Relaxed structures: Fm-3m NaBr(100) on R-3m CuCrO2(1-102)

2 cells of NaBr(100) on 2 of CuCrO2(1-102), with [010] along [11-20]; the film is strained by +1.2% and +0.8% in the plane and −0.2% along its normal. The learned potential PET-MAD placed the film on the substrate, for up to three pairs of terminations. DFT then relaxed up to 6 Å on each side of the interface, with the rest of the substrate held and the rest of the film rigid, and the same atoms of each slab alone.

The interface (14 Br, 16 Cr, 16 Cu, 14 Na and 32 O atoms), relaxed in r2SCAN+rVV10:
92
Lattice="5.9385 0 0 0 5.962 0 0 0 51.84" pbc="T T F"
O 0.002 3.904 6.797
O 2.971 3.904 6.797
Cr 1.486 2.896 7.386
Cr 4.455 2.896 7.386
Cu 0.001 5.671 7.367
Cu 2.971 5.671 7.367
O 2.968 1.534 7.761
O 5.937 1.534 7.761
O 1.485 3.154 9.303
O 4.454 3.154 9.303
Cr 2.968 1.928 9.744
Cr 5.938 1.928 9.744
Cu 1.486 4.929 9.796
Cu 4.455 4.929 9.796
O 1.484 0.74 10.277
O 4.453 0.74 10.277
O 0 2.414 11.688
O 2.969 2.414 11.688
Cr 1.485 1.199 12.203
Cr 4.454 1.199 12.203
Cu 0 4.18 12.203
Cu 2.969 4.18 12.203
O 0 5.946 12.717
O 2.969 5.946 12.717
O 1.485 1.718 14.12
O 4.454 1.718 14.12
Cr 0 0.502 14.634
Cr 2.969 0.502 14.634
Cu 1.485 3.484 14.634
Cu 4.454 3.484 14.634
O 1.485 5.25 15.149
O 4.454 5.25 15.149
O 0 1.021 16.551
O 2.969 1.021 16.551
Cu 0 2.787 17.066
Cu 2.969 2.787 17.066
Cr 1.485 5.768 17.066
Cr 4.454 5.768 17.066
O 0 4.553 17.581
O 2.969 4.553 17.581
O 1.485 0.324 18.983
O 4.454 0.324 18.983
Cu 1.485 2.09 19.498
Cu 4.454 2.09 19.498
Cr 0 5.071 19.498
Cr 2.969 5.071 19.498
O 1.49 3.857 20.017
O 4.449 3.857 20.017
O 0.001 5.543 21.42
O 2.97 5.56 21.428
Cu 0.001 1.336 21.927
Cr 1.494 4.349 21.949
Cr 4.446 4.351 21.949
Cu 2.97 1.356 21.972
O 0.001 3.115 22.369
O 2.97 3.131 22.475
O 1.465 4.779 23.89
O 4.477 4.779 23.889
Cr 0.001 3.421 24.244
Cu 1.445 0.625 24.255
Cu 4.496 0.625 24.253
Cr 2.97 3.531 24.401
O 1.484 2.36 24.831
O 4.455 2.359 24.831
Na 2.978 1.316 27.004
Br 2.977 4.263 27.043
Br 0.008 0.896 27.488
Na 0.011 3.873 27.53
Br 2.978 1.121 30.227
Na 0.009 1.031 30.316
Br 0.01 4.014 30.343
Na 2.979 4.108 30.281
Br 0.011 1.081 33.232
Na 2.981 1.081 33.232
Na 0.011 4.062 33.232
Br 2.981 4.062 33.232
Na 0.011 1.081 36.172
Br 2.981 1.081 36.172
Br 0.011 4.062 36.172
Na 2.981 4.062 36.172
Br 0.011 1.081 39.113
Na 2.981 1.081 39.113
Na 0.011 4.062 39.113
Br 2.981 4.062 39.113
Br 2.983 1.08 42.038
Br 0.013 4.061 42.038
Na 0.023 1.087 42.073
Na 2.993 4.068 42.073
Na 2.985 1.081 44.927
Na 0.016 4.062 44.927
Br 0.015 1.079 45.052
Br 2.985 4.06 45.052

The strained slab of Fm-3m NaBr(100) alone (14 Br and 14 Na atoms), relaxed in r2SCAN+rVV10:
28
Lattice="5.9385 0 0 0 5.962 0 0 0 32" pbc="T T F"
Br 0.021 1.084 7.12
Br 2.99 4.065 7.12
Na 2.99 1.085 7.245
Na 0.021 4.066 7.245
Na 0.019 1.085 10.102
Br 2.987 1.085 10.136
Br 0.018 4.066 10.136
Na 2.988 4.066 10.102
Br 0.015 1.085 13.06
Na 2.985 1.085 13.06
Na 0.015 4.066 13.06
Br 2.985 4.066 13.06
Na 0.015 1.085 16.001
Br 2.985 1.085 16.001
Br 0.015 4.066 16.001
Na 2.985 4.066 16.001
Br 0.015 1.085 18.941
Na 2.985 1.085 18.941
Na 0.015 4.066 18.941
Br 2.985 4.066 18.941
Na 0.028 1.091 21.901
Br 2.987 1.084 21.866
Br 0.018 4.065 21.866
Na 2.997 4.072 21.901
Na 2.99 1.085 24.755
Na 0.02 4.066 24.755
Br 0.019 1.083 24.88
Br 2.989 4.064 24.88
